Relaxed structures from a DFT study of Sc substituting for Al at the coincidence interface of Al3Sc(111) with O-terminated α-quartz SiO2(0001)

They can include metastable forms and reference structures, such as a clean host or a free molecule. Learned potentials proposed many of the starting structures, and made any amorphous part.

A periodic cell (Al59O48Sc21Si20), relaxed in r2SCAN with the first 24 atoms held:
148
Lattice="8.6688 5.0049 0 -8.6688 5.0049 0 -0.9895 0.6145 26.0755" pbc="T T T"
Si -1.861 3.516 21.544
Si -6.321 6.066 21.567
Si 2.376 6.011 21.687
Si -1.43 8.113 21.749
O 2.099 2.583 21.96
O -2.145 4.993 22.058
O 1.904 7.372 22.425
O -1.345 9.436 22.685
O -1.459 2.54 22.798
O 2.559 5.065 23.048
O -6.461 5.19 22.994
O -0.917 7.055 22.97
Al 2.22 3.282 23.623
Al -2.137 5.674 23.707
Al 2.312 8.431 23.849
Sc 6.624 5.895 24.072
Al -0.446 3.307 24.202
Sc 0.767 5.935 24.161
Al -0.732 8.459 24.285
Al -3.807 3.241 24.42
Al 3.835 5.717 24.376
Sc -4.898 5.806 24.434
Al -7.719 5.936 24.428
Al -3.647 8.241 24.405
Sc -1.085 3.584 0.395
Al 3.311 6.016 0.426
Sc 1.806 8.475 0.441
Al 0.333 1.051 0.509
Al 1.828 3.58 0.496
Al 0.352 6.03 0.493
Al -1.123 8.559 0.478
Al -3.975 3.529 0.633
Sc 4.663 3.489 0.644
Al -5.421 5.997 0.584
Al 6.167 6.012 0.572
Al -2.545 6.058 0.618
Al -1.09 1.854 2.862
Sc 1.794 1.851 2.873
Al -5.447 4.332 2.896
Al -2.528 4.324 2.895
Al 0.339 4.349 2.858
Al 6.128 4.348 2.928
Al 3.216 4.353 2.896
Al -3.982 6.834 2.934
Al 1.79 6.843 2.87
Sc 4.672 6.826 2.908
Sc -1.088 6.864 2.877
Al 0.349 9.361 2.867
Al -2.547 2.662 5.248
Al 0.334 2.669 5.233
Al -6.89 5.162 5.232
Al -1.103 5.17 5.239
Sc 7.559 5.17 5.246
Al 0.346 7.674 5.237
Al 3.227 2.663 5.251
Sc -3.992 5.15 5.258
Sc 1.786 5.171 5.253
Al 4.671 5.165 5.279
Al -2.548 7.66 5.262
Al 3.232 7.658 5.268
Al 0.295 0.963 7.587
Al -4.006 3.47 7.634
Sc -1.118 3.496 7.587
Al 1.768 3.508 7.609
Sc 4.649 3.463 7.634
Al -5.453 5.968 7.566
Al -2.581 5.964 7.617
Al 0.331 5.981 7.604
Al 6.086 5.971 7.638
Al -1.127 8.491 7.598
Sc 1.766 8.467 7.619
Al 3.229 5.981 7.657
Sc 1.77 1.812 9.838
Al -1.132 1.788 9.909
Al -5.486 4.283 9.928
Sc -1.097 6.787 9.911
Al 0.336 4.299 10.048
Al -3.992 6.782 9.986
Sc 4.643 6.841 10.033
Al 0.278 9.321 9.978
Al -2.464 4.242 10.121
Al 3.211 4.316 10.135
Al 6.104 4.347 10.098
Al 1.751 6.72 10.194
Al -7.004 5.311 12.067
Al -2.437 7.6 12.174
Al 2.225 2.899 12.336
Sc -4.153 4.901 12.362
Al 0.02 6.709 12.535
Al 2.566 7.889 12.484
Sc -0.869 1.868 12.717
Sc 4.604 4.865 12.758
O -8.449 5.254 13.349
O 0.751 3.181 13.367
O -3.284 6.445 13.416
O -4.657 3.18 13.62
O 5.925 6.362 13.582
O 3.48 3.274 13.666
O 1.135 7.836 13.741
O -0.366 5.528 13.765
Si 0.273 4.278 14.478
Si 4.811 7.095 14.516
Si -4.259 7.196 14.468
Si 0.448 9.129 14.504
O 3.808 5.837 14.922
O -5.121 5.996 15.116
O -0.929 8.585 15.128
O -0.828 3.344 15.257
O 1.443 4.749 15.486
O -3.428 7.964 15.608
O -7.403 4.862 15.697
O -3.29 2.757 15.85
Si 2.721 5.475 16.126
Si -6.083 5.556 16.333
Si -2.036 8.414 16.285
Si -1.896 3.282 16.474
O 2.359 6.896 16.815
O -2.133 4.763 17.03
O 6.367 4.845 16.971
O -5.399 4.4 17.224
O 3.292 4.419 17.213
O -6.326 6.882 17.227
O -1.559 7.319 17.369
O -1.41 2.237 17.605
Si 2.839 8.005 17.907
Si 2.811 3.155 18.129
Si -1.684 5.884 18.103
Si 7.004 5.736 18.162
O 4.14 7.432 18.648
O -0.276 10.052 18.579
O -0.25 5.469 18.698
O 1.526 3.576 18.989
O 1.646 8.274 18.956
O -4.621 7.788 19.099
O -2.806 5.921 19.251
O 5.986 5.76 19.421
Si 0.576 9.239 19.686
Si 0.436 4.461 19.77
Si 4.835 6.776 19.943
Si -3.786 6.848 20.135
O -0.664 3.497 20.434
O -0.385 8.252 20.529
O -7.367 5.368 20.562
O -3.192 2.911 20.849
O 3.712 5.987 20.8
O 1.138 5.403 20.877
O -4.821 5.905 20.948
O -2.88 7.767 21.126

A periodic cell (Al59O48Sc21Si20), relaxed in r2SCAN with the first 24 atoms held:
148
Lattice="8.6688 5.0049 0 -8.6688 5.0049 0 -0.9895 0.6145 26.0755" pbc="T T T"
Si -1.861 3.516 21.544
Si -6.321 6.066 21.567
Si 2.376 6.011 21.687
Si -1.43 8.113 21.749
O 2.099 2.583 21.96
O -2.145 4.993 22.058
O 1.904 7.372 22.425
O -1.345 9.436 22.685
O -1.459 2.54 22.798
O 2.559 5.065 23.048
O -6.461 5.19 22.994
O -0.917 7.055 22.97
Al 2.22 3.282 23.623
Al -2.137 5.674 23.707
Al 2.312 8.431 23.849
Sc 6.624 5.895 24.072
Al -0.446 3.307 24.202
Sc 0.767 5.935 24.161
Al -0.732 8.459 24.285
Al -3.807 3.241 24.42
Al 3.835 5.717 24.376
Sc -4.898 5.806 24.434
Al -7.719 5.936 24.428
Al -3.647 8.241 24.405
Sc -1.088 3.599 0.387
Al 3.308 6.032 0.42
Sc 1.804 8.488 0.436
Al 0.331 1.066 0.503
Al 1.824 3.597 0.494
Al 0.349 6.045 0.492
Al -1.126 8.574 0.474
Al -3.979 3.544 0.628
Sc 4.659 3.504 0.644
Al -5.425 6.013 0.58
Al 6.167 6.026 0.569
Al -2.55 6.073 0.618
Al 0.332 4.376 2.847
Al -1.096 1.883 2.852
Sc 1.789 1.881 2.87
Al -5.453 4.361 2.887
Al -2.537 4.353 2.889
Al 3.207 4.382 2.888
Al 6.124 4.377 2.92
Al -3.991 6.861 2.932
Sc -1.098 6.894 2.873
Al 1.783 6.873 2.859
Sc 4.665 6.853 2.896
Al 0.343 9.391 2.855
Al -2.559 2.702 5.229
Al 0.327 2.71 5.226
Al -6.896 5.206 5.217
Al -1.118 5.206 5.222
Sc 1.764 5.211 5.241
Sc 7.559 5.213 5.234
Al 0.336 7.713 5.218
Al 3.222 7.697 5.245
Al 3.214 2.707 5.258
Sc -4.005 5.198 5.257
Al 4.66 5.196 5.257
Al -2.562 7.706 5.26
Al 0.3 1.025 7.596
Al -4.022 3.545 7.613
Sc -1.135 3.54 7.555
Sc 4.623 3.534 7.646
Al 1.746 3.57 7.634
Al -5.469 6.03 7.586
Al -2.591 6.021 7.62
Al 0.315 6.035 7.61
Al 3.201 6.04 7.603
Al 6.087 6.032 7.585
Al -1.128 8.535 7.577
Sc 1.76 8.546 7.556
Al -1.127 1.86 9.9
Sc 1.765 1.88 9.919
Al 6.194 4.403 9.917
Sc -1.136 6.85 9.95
Al 1.718 6.81 9.943
Sc 4.641 6.861 9.939
Al -5.501 4.278 9.989
Al -2.502 4.301 10.049
Al -4.014 6.77 9.97
Al 0.322 9.361 9.994
Al 0.298 4.362 10.062
Al 3.168 4.398 10.21
Al -6.891 5.258 12.135
Al -2.655 7.788 12.124
Al 5.146 5.259 12.222
Sc -4.052 4.884 12.449
Al 2.236 2.962 12.486
Sc 2.718 7.476 12.542
Sc -0.718 1.829 12.702
Al -0.277 6.722 12.656
O 0.624 3.318 13.297
O -3.414 6.633 13.347
O -8.353 5.224 13.389
O -4.353 3.179 13.64
O 6.095 6.237 13.619
O 0.986 7.724 13.722
O -0.687 5.503 13.854
O 3.157 3.101 13.987
Si 0.162 4.33 14.504
Si 4.952 6.979 14.531
Si 0.467 9.068 14.529
Si -4.347 7.192 14.562
O 3.756 5.928 14.922
O -4.907 5.81 15.223
O -0.947 8.662 15.171
O -0.721 3.284 15.39
O 1.362 4.939 15.376
O -3.435 7.957 15.641
O -7.266 4.71 15.682
O -3.164 2.569 15.909
Si 2.685 5.495 16.09
Si -2.051 8.393 16.315
Si -5.982 5.438 16.365
Si -1.832 3.184 16.563
O 2.323 6.862 16.89
O 3.2 4.357 17.121
O -2.149 4.659 17.1
O 6.339 4.778 17.088
O -6.296 6.798 17.198
O -5.354 4.328 17.344
O -1.533 7.241 17.321
O -1.338 2.161 17.711
Si 2.878 7.918 17.982
Si 2.796 3.103 18.079
Si -1.678 5.835 18.101
Si 7.05 5.658 18.24
O -0.221 9.937 18.572
O -0.238 5.432 18.693
O 4.194 7.283 18.65
O 1.519 3.509 18.97
O -4.618 7.789 19.058
O 1.738 8.199 19.092
O -2.79 5.932 19.258
O 6.077 5.705 19.542
Si 0.625 9.182 19.721
Si 0.456 4.425 19.757
Si 4.885 6.715 19.986
Si -3.786 6.863 20.115
O -0.648 3.489 20.455
O -7.376 5.36 20.58
O -0.363 8.215 20.554
O -3.188 2.915 20.844
O 1.174 5.381 20.846
O -4.825 5.924 20.936
O 3.752 5.966 20.863
O -2.883 7.78 21.119

A periodic cell (Al59O48Sc21Si20), relaxed in r2SCAN with the first 24 atoms held:
148
Lattice="8.6688 5.0049 0 -8.6688 5.0049 0 -0.9895 0.6145 26.0755" pbc="T T T"
Si -1.861 3.516 21.544
Si -6.321 6.066 21.567
Si 2.376 6.011 21.687
Si -1.43 8.113 21.749
O 2.099 2.583 21.96
O -2.145 4.993 22.058
O 1.904 7.372 22.425
O -1.345 9.436 22.685
O -1.459 2.54 22.798
O 2.559 5.065 23.048
O -6.461 5.19 22.994
O -0.917 7.055 22.97
Al 2.22 3.282 23.623
Al -2.137 5.674 23.707
Al 2.312 8.431 23.849
Sc 6.624 5.895 24.072
Al -0.446 3.307 24.202
Sc 0.767 5.935 24.161
Al -0.732 8.459 24.285
Al -3.807 3.241 24.42
Al 3.835 5.717 24.376
Sc -4.898 5.806 24.434
Al -7.719 5.936 24.428
Al -3.647 8.241 24.405
Sc -1.079 3.617 0.386
Al 3.319 6.05 0.42
Sc 1.814 8.508 0.44
Al 0.341 1.085 0.504
Al 1.836 3.613 0.492
Al 0.36 6.062 0.491
Al -1.115 8.59 0.473
Sc 4.673 3.524 0.645
Al -3.966 3.564 0.635
Al -5.416 6.036 0.574
Al 6.177 6.043 0.569
Al -2.54 6.09 0.616
Al 0.348 4.407 2.849
Al -1.077 1.914 2.851
Sc 1.807 1.911 2.868
Al -5.433 4.393 2.893
Al -2.513 4.383 2.895
Al 3.227 4.414 2.885
Al 6.145 4.408 2.92
Al -3.971 6.887 2.929
Sc -1.076 6.924 2.87
Al 1.803 6.903 2.856
Sc 4.684 6.885 2.901
Al 0.366 9.419 2.861
Al -2.524 2.748 5.242
Al 3.242 2.749 5.238
Al 0.348 2.757 5.226
Al -6.872 5.248 5.223
Al -1.086 5.252 5.238
Sc 1.799 5.264 5.233
Sc 7.581 5.256 5.235
Al -2.528 7.742 5.249
Al 0.365 7.758 5.219
Sc -3.973 5.235 5.264
Al 4.691 5.253 5.262
Al 3.248 7.746 5.25
Al 0.319 1.065 7.58
Al -3.985 3.571 7.636
Sc -1.095 3.605 7.601
Al 1.789 3.608 7.569
Sc 4.685 3.572 7.595
Al -5.431 6.072 7.573
Al -2.567 6.061 7.628
Al 0.354 6.082 7.618
Al 3.242 6.085 7.631
Al 6.126 6.09 7.609
Al -1.088 8.581 7.573
Sc 1.794 8.578 7.587
Sc 1.773 1.939 9.823
Al -1.093 1.916 9.939
Al -5.482 4.404 9.929
Al 6.243 4.489 9.911
Sc -1.129 6.913 9.933
Al 3.23 4.46 9.973
Al -4.043 6.887 9.991
Sc 4.67 6.949 9.994
Al 0.334 9.418 9.962
Al 0.373 4.437 10.051
Al 1.736 6.867 10.137
Al -2.474 4.358 10.169
Al -7.041 5.496 12.109
Al -2.656 7.691 12.141
Al 5.046 5.063 12.192
Al 2.421 8.01 12.422
Sc -4.243 4.951 12.464
Sc 2.436 3.296 12.55
Al -0.18 6.793 12.601
Sc -0.912 2.011 12.81
O 0.546 3.449 13.279
O -8.51 5.368 13.397
O -3.415 6.592 13.406
O -4.772 3.084 13.513
O 5.78 6.268 13.497
O 1.011 7.896 13.667
O -0.598 5.703 13.909
O 3.155 3.005 14.322
Si 4.628 6.962 14.442
Si 0.057 4.397 14.513
Si 0.406 9.192 14.502
Si -4.295 7.07 14.695
O 3.566 5.841 14.947
O -1.02 3.317 15.143
O -4.845 5.635 15.241
O -0.96 8.67 15.164
O 1.193 4.777 15.587
O -7.323 4.814 15.653
O -3.412 2.656 15.758
O -3.349 7.741 15.793
Si 2.556 5.423 16.159
Si -2.04 3.192 16.415
Si -5.989 5.403 16.361
Si -1.978 8.313 16.366
O 2.21 6.805 16.941
O -2.2 4.661 17.045
O 6.328 4.682 17.124
O 3.192 4.35 17.188
O -6.226 6.778 17.183
O -5.442 4.267 17.346
O -1.366 7.195 17.359
O -1.482 2.133 17.504
Si 2.797 7.871 18.002
Si 2.828 3.061 18.105
Si -1.642 5.775 18.088
Si 7.018 5.672 18.19
O -0.217 10.033 18.559
O -0.219 5.291 18.653
O 4.135 7.265 18.655
O 1.55 3.403 19.025
O -4.57 7.757 19.06
O 1.679 8.196 19.114
O -2.745 5.907 19.255
O 6.078 5.756 19.51
Si 0.59 9.225 19.709
Si 0.487 4.356 19.767
Si 4.872 6.733 19.981
Si -3.758 6.823 20.119
O -0.632 3.452 20.478
O -0.409 8.256 20.524
O -7.388 5.373 20.586
O -3.192 2.939 20.825
O 1.193 5.369 20.819
O -4.825 5.904 20.929
O 3.768 5.973 20.885
O -2.882 7.747 21.138

A periodic cell (Al59O48Sc21Si20), relaxed in r2SCAN with the first 24 atoms held:
148
Lattice="8.6688 5.0049 0 -8.6688 5.0049 0 -0.9895 0.6145 26.0755" pbc="T T T"
Si -1.861 3.516 21.544
Si -6.321 6.066 21.567
Si 2.376 6.011 21.687
Si -1.43 8.113 21.749
O 2.099 2.583 21.96
O -2.145 4.993 22.058
O 1.904 7.372 22.425
O -1.345 9.436 22.685
O -1.459 2.54 22.798
O 2.559 5.065 23.048
O -6.461 5.19 22.994
O -0.917 7.055 22.97
Al 2.22 3.282 23.623
Al -2.137 5.674 23.707
Al 2.312 8.431 23.849
Sc 6.624 5.895 24.072
Al -0.446 3.307 24.202
Sc 0.767 5.935 24.161
Al -0.732 8.459 24.285
Al -3.807 3.241 24.42
Al 3.835 5.717 24.376
Sc -4.898 5.806 24.434
Al -7.719 5.936 24.428
Al -3.647 8.241 24.405
Sc -1.08 3.614 0.389
Al 3.317 6.046 0.422
Sc 1.812 8.504 0.441
Al 0.34 1.082 0.506
Al 1.835 3.61 0.493
Al 0.359 6.058 0.494
Al -1.116 8.588 0.474
Sc 4.672 3.521 0.648
Al -3.968 3.56 0.635
Al -5.418 6.032 0.577
Al 6.175 6.04 0.571
Al -2.54 6.087 0.617
Al -1.078 1.911 2.856
Sc 1.804 1.905 2.872
Al -5.438 4.385 2.894
Al -2.518 4.379 2.893
Al 0.346 4.399 2.856
Al 3.222 4.407 2.889
Al 6.139 4.404 2.926
Al -3.974 6.885 2.932
Sc -1.08 6.918 2.872
Al 1.801 6.894 2.861
Sc 4.682 6.879 2.904
Al 0.36 9.415 2.862
Al -2.529 2.743 5.244
Al 0.351 2.748 5.241
Al 3.237 2.742 5.247
Al -6.876 5.243 5.232
Al -1.092 5.242 5.234
Sc 1.8 5.247 5.245
Sc 7.581 5.255 5.24
Al 0.362 7.75 5.218
Sc -3.985 5.226 5.255
Al 4.687 5.241 5.269
Al -2.538 7.737 5.252
Al 3.25 7.729 5.264
Al 0.313 1.062 7.611
Al -3.991 3.567 7.628
Sc -1.104 3.594 7.611
Al 1.779 3.61 7.617
Sc 4.652 3.572 7.63
Al -5.449 6.07 7.58
Al -2.592 6.052 7.598
Al 0.343 6.08 7.584
Al 6.103 6.085 7.609
Al -1.099 8.583 7.554
Sc 1.789 8.572 7.594
Al 3.225 6.075 7.661
Sc -1.144 6.897 9.847
Sc 1.784 1.956 9.895
Al -5.463 4.407 9.926
Al 6.24 4.457 9.868
Al -1.095 1.903 9.979
Al 0.356 4.473 10.044
Al -4.011 6.852 9.957
Sc 4.677 6.945 10.007
Al 0.332 9.384 9.997
Al 1.755 6.895 10.112
Al -2.45 4.35 10.151
Al 3.236 4.446 10.217
Al -7.029 5.435 12.105
Al -2.525 7.665 12.119
Al 5.192 5.041 12.213
Sc -4.161 4.91 12.428
Al 2.213 3.058 12.471
Al 2.48 8.013 12.456
Sc 0.04 6.494 12.609
Sc -0.869 1.979 12.832
O 0.616 3.469 13.297
O -3.43 6.594 13.326
O -8.45 5.355 13.416
O -4.675 3.073 13.5
O 5.851 6.238 13.523
O 1.14 7.913 13.78
O 3.156 3.119 13.965
O -0.726 5.538 14.124
Si 4.692 6.949 14.447
Si -4.364 7.181 14.525
Si 0.44 9.186 14.544
Si 0.112 4.289 14.627
O 3.622 5.841 14.951
O -0.955 8.66 15.143
O -4.964 5.802 15.168
O -0.855 3.111 15.25
O 1.275 4.746 15.631
O -3.443 7.907 15.619
O -7.374 4.871 15.731
O -3.34 2.644 15.752
Si 2.619 5.451 16.177
Si -2.053 8.338 16.283
Si -6.01 5.48 16.357
Si -1.972 3.126 16.452
O 2.26 6.85 16.92
O -2.135 4.618 17.012
O 6.309 4.697 17.087
O 3.256 4.395 17.223
O -6.241 6.836 17.209
O -5.393 4.321 17.286
O -1.523 7.182 17.277
O -1.495 2.113 17.606
Si 2.842 7.934 17.972
Si 2.828 3.115 18.129
Si -1.685 5.777 18.055
Si 6.989 5.625 18.212
O 4.169 7.321 18.642
O -0.252 9.983 18.575
O -0.254 5.384 18.674
O 1.53 3.491 19.001
O -4.595 7.78 19.1
O 1.716 8.245 19.082
O -2.809 5.88 19.208
O 6.03 5.696 19.517
Si 0.6 9.219 19.716
Si 0.456 4.415 19.762
Si 4.865 6.732 19.969
Si -3.769 6.814 20.114
O -0.646 3.478 20.459
O -0.373 8.238 20.547
O -7.392 5.387 20.58
O -3.184 2.915 20.833
O 1.166 5.391 20.841
O 3.74 5.977 20.849
O -4.825 5.894 20.937
O -2.863 7.728 21.115

A periodic cell (Al59O48Sc21Si20), relaxed in r2SCAN with the first 24 atoms held:
148
Lattice="8.6688 5.0049 0 -8.6688 5.0049 0 -0.9895 0.6145 26.0755" pbc="T T T"
Si -1.861 3.516 21.544
Si -6.321 6.066 21.567
Si 2.376 6.011 21.687
Si -1.43 8.113 21.749
O 2.099 2.583 21.96
O -2.145 4.993 22.058
O 1.904 7.372 22.425
O -1.345 9.436 22.685
O -1.459 2.54 22.798
O 2.559 5.065 23.048
O -6.461 5.19 22.994
O -0.917 7.055 22.97
Al 2.22 3.282 23.623
Al -2.137 5.674 23.707
Al 2.312 8.431 23.849
Sc 6.624 5.895 24.072
Al -0.446 3.307 24.202
Sc 0.767 5.935 24.161
Al -0.732 8.459 24.285
Al -3.807 3.241 24.42
Al 3.835 5.717 24.376
Sc -4.898 5.806 24.434
Al -7.719 5.936 24.428
Al -3.647 8.241 24.405
Sc -1.079 3.558 0.393
Al 3.317 5.988 0.421
Sc 1.817 8.448 0.43
Al 0.34 1.027 0.501
Al 1.835 3.55 0.486
Al 0.358 6.003 0.486
Al -1.114 8.534 0.472
Al -3.966 3.507 0.625
Sc 4.669 3.459 0.63
Al -5.413 5.967 0.583
Al -2.532 6.033 0.61
Al 6.177 5.988 0.559
Al -1.073 1.811 2.846
Al 0.355 4.301 2.842
Al 1.809 6.794 2.846
Al 0.37 9.312 2.844
Sc 1.805 1.804 2.864
Al -5.429 4.286 2.882
Al -2.509 4.278 2.888
Al 3.231 4.305 2.877
Al 6.148 4.303 2.899
Al -3.97 6.781 2.919
Sc -1.071 6.817 2.867
Sc 4.693 6.781 2.881
Al -2.516 2.598 5.229
Al 0.354 2.608 5.225
Al 3.233 2.591 5.233
Al -6.86 5.099 5.213
Al -1.077 5.095 5.237
Sc 1.802 5.1 5.219
Al 4.697 5.1 5.23
Sc 7.591 5.103 5.201
Al -2.528 7.593 5.226
Al 0.375 7.601 5.21
Al 3.262 7.589 5.226
Sc -3.965 5.089 5.251
Al 0.36 0.893 7.547
Al -1.087 8.378 7.521
Al -3.958 3.401 7.593
Sc -1.092 3.381 7.624
Al 1.792 3.426 7.615
Sc 4.664 3.38 7.567
Al -5.416 5.884 7.579
Al -2.532 5.884 7.621
Al 0.356 5.886 7.595
Al 3.247 5.882 7.566
Al 6.165 5.865 7.558
Sc 1.84 8.378 7.565
Al 0.265 9.208 9.727
Al 6.149 4.199 9.839
Sc 4.734 6.694 9.839
Sc 1.847 1.718 9.918
Al -5.419 4.186 10.014
Al 0.392 4.229 10.03
Al -3.927 6.679 9.971
Sc -1.084 6.711 9.958
Al -1.05 1.591 10.066
Al 3.259 4.223 10.054
Al 1.734 6.654 10.079
Al -2.409 4.131 10.202
Al 3.281 7.345 12.045
Sc -7.422 4.887 12.167
Al 5.397 5.3 12.191
Al -2.446 7.727 12.198
Al 2.217 2.902 12.419
Sc -4.08 4.912 12.422
Al 0.184 7.018 12.617
Sc -0.917 2.309 12.882
O 0.736 3.56 13.263
O -3.331 6.607 13.403
O -4.648 3.131 13.556
O 0.925 8.415 13.647
O -0.013 0.7 13.668
O 5.963 6.365 13.654
O 3.278 3.211 13.803
O -0.17 5.922 13.945
Si 0.306 4.528 14.502
Si 4.759 7.043 14.528
Si -4.367 7.227 14.506
Si 0.21 9.454 14.685
O -0.914 3.53 15.071
O -5.146 5.887 15.06
O 3.736 5.899 15.051
O -1.099 8.729 15.233
O 1.395 4.733 15.667
O -3.548 7.89 15.73
O -3.31 2.818 15.799
O -7.523 5.004 15.879
Si 2.684 5.523 16.233
Si -1.899 3.325 16.377
Si -6.086 5.59 16.35
Si -2.183 8.428 16.384
O 2.261 6.937 16.906
O -2.102 4.769 17.03
O 6.211 4.835 17.108
O -5.42 4.427 17.24
O -6.216 6.956 17.198
O 3.295 4.515 17.343
O -1.357 2.217 17.43
O -1.592 7.334 17.415
Si 2.813 8.048 17.945
Si 6.994 5.789 18.149
Si -1.685 5.884 18.12
Si 2.837 3.195 18.17
O -0.293 10.084 18.567
O -0.249 5.477 18.719
O 4.133 7.477 18.661
O 1.513 3.539 19.014
O 1.657 8.336 19.025
O -4.609 7.809 19.15
O -2.817 5.896 19.263
O 6.051 5.91 19.458
Si 0.547 9.287 19.694
Si 0.434 4.451 19.774
Si 4.825 6.835 19.961
Si -3.783 6.832 20.151
O -0.685 3.488 20.419
O -0.409 8.277 20.518
O -7.417 5.416 20.586
O 3.711 6 20.795
O -3.242 2.961 20.905
O 1.136 5.385 20.891
O -4.828 5.884 20.95
O -2.882 7.743 21.153

A periodic cell (Al60O48Sc20Si20), relaxed in r2SCAN with the first 24 atoms held:
148
Lattice="8.6688 5.0049 0 -8.6688 5.0049 0 -0.9895 0.6145 26.0755" pbc="T T T"
Si -1.861 3.516 21.544
Si -6.321 6.066 21.567
Si 2.376 6.011 21.687
Si -1.43 8.113 21.749
O 2.099 2.583 21.96
O -2.145 4.993 22.058
O 1.904 7.372 22.425
O -1.345 9.436 22.685
O -1.459 2.54 22.798
O 2.559 5.065 23.048
O -6.461 5.19 22.994
O -0.917 7.055 22.97
Al 2.22 3.282 23.623
Al -2.137 5.674 23.707
Al 2.312 8.431 23.849
Sc 6.624 5.895 24.072
Al -0.446 3.307 24.202
Sc 0.767 5.935 24.161
Al -0.732 8.459 24.285
Al -3.807 3.241 24.42
Al 3.835 5.717 24.376
Sc -4.898 5.806 24.434
Al -7.719 5.936 24.428
Al -3.647 8.241 24.405
Sc -1.089 3.541 0.403
Al 3.306 5.972 0.432
Sc 1.805 8.434 0.439
Al 0.33 1.009 0.513
Al 1.823 3.535 0.499
Al 0.347 5.988 0.492
Al -1.124 8.518 0.481
Sc 4.658 3.443 0.639
Al -3.979 3.489 0.63
Al -5.421 5.948 0.596
Al -2.543 6.018 0.618
Al 6.165 5.973 0.571
Al -1.092 1.782 2.867
Sc 1.787 1.778 2.885
Al -5.45 4.259 2.899
Al -2.532 4.253 2.899
Al 0.335 4.274 2.858
Al 3.211 4.28 2.89
Al 6.13 4.277 2.919
Al -3.988 6.758 2.935
Sc -1.09 6.79 2.882
Al 1.788 6.77 2.865
Sc 4.671 6.754 2.899
Al 0.349 9.287 2.865
Al -2.544 2.563 5.245
Al -6.888 5.064 5.244
Sc 1.774 5.06 5.237
Sc 7.571 5.068 5.243
Al 0.348 7.567 5.234
Al 0.331 2.567 5.253
Al 3.212 2.555 5.258
Sc -3.997 5.053 5.27
Al -1.107 5.058 5.251
Al 4.668 5.059 5.252
Al -2.547 7.557 5.257
Al 3.231 7.553 5.256
Al 0.318 0.835 7.635
Sc -1.137 3.342 7.628
Sc 4.635 3.34 7.601
Al -4.003 3.367 7.622
Al -5.46 5.849 7.608
Al -2.573 5.839 7.633
Al 0.32 5.844 7.602
Al 3.207 5.842 7.591
Al 6.117 5.833 7.578
Al -1.114 8.346 7.571
Sc 1.787 8.343 7.613
Al 1.753 3.37 7.657
Al 6.136 4.145 9.871
Sc -1.112 6.644 9.949
Sc 4.704 6.651 9.87
Al 0.28 9.123 9.927
Al -1.1 1.56 10.04
Sc 1.827 1.621 10.004
Al -5.465 4.088 10.025
Al 0.35 4.152 10.034
Al -3.955 6.619 9.998
Al 3.224 4.175 10.075
Al 1.708 6.576 10.057
Al -2.444 4.091 10.259
Al 3.235 7.118 12.089
Al -7.531 5.227 12.207
Al 5.441 5.289 12.233
Al -2.377 7.699 12.196
Al 2.22 2.966 12.416
Sc -4.191 4.882 12.46
Al 0.324 7.124 12.526
Sc -0.979 2.494 12.783
O 0.747 3.654 13.226
O -3.311 6.578 13.354
O 0.976 8.701 13.394
O -4.746 3.089 13.528
O -0.041 0.85 13.588
O 5.987 6.44 13.643
O 3.292 3.184 13.8
O 0.005 6.086 13.933
Si 0.353 4.641 14.466
Si 4.761 7.081 14.511
Si -4.306 7.232 14.477
Si 0.24 9.588 14.572
O -0.922 3.691 15.014
O -5.05 5.888 15.063
O 3.802 5.906 15.083
O -0.985 8.746 15.156
O -3.312 2.935 15.732
O 1.439 4.743 15.651
O -3.451 7.928 15.653
O -7.489 5.117 15.769
Si 2.714 5.543 16.234
Si -1.895 3.423 16.319
Si -6.055 5.638 16.314
Si -2.087 8.469 16.307
O 2.263 6.961 16.881
O -2.111 4.842 17.018
O 6.292 4.889 16.999
O -5.464 4.457 17.225
O -6.17 7.004 17.163
O -1.355 2.287 17.351
O 3.32 4.553 17.362
O -1.529 7.391 17.376
Si 2.775 8.08 17.931
Si -1.668 5.95 18.103
Si 7.002 5.858 18.079
Si 2.841 3.228 18.169
O -0.295 10.169 18.56
O -0.249 5.507 18.719
O 4.088 7.542 18.676
O 1.494 3.555 18.983
O 1.594 8.356 18.982
O -2.806 5.975 19.239
O -4.63 7.847 19.178
O 6.012 5.949 19.355
Si 0.516 9.324 19.675
Si 0.426 4.466 19.764
Si 4.806 6.855 19.936
Si -3.791 6.86 20.156
O -0.69 3.499 20.41
O -0.445 8.309 20.493
O -7.418 5.417 20.588
O 3.707 6.007 20.782
O -3.233 2.949 20.901
O 1.137 5.385 20.888
O -4.83 5.888 20.938
O -2.895 7.751 21.18
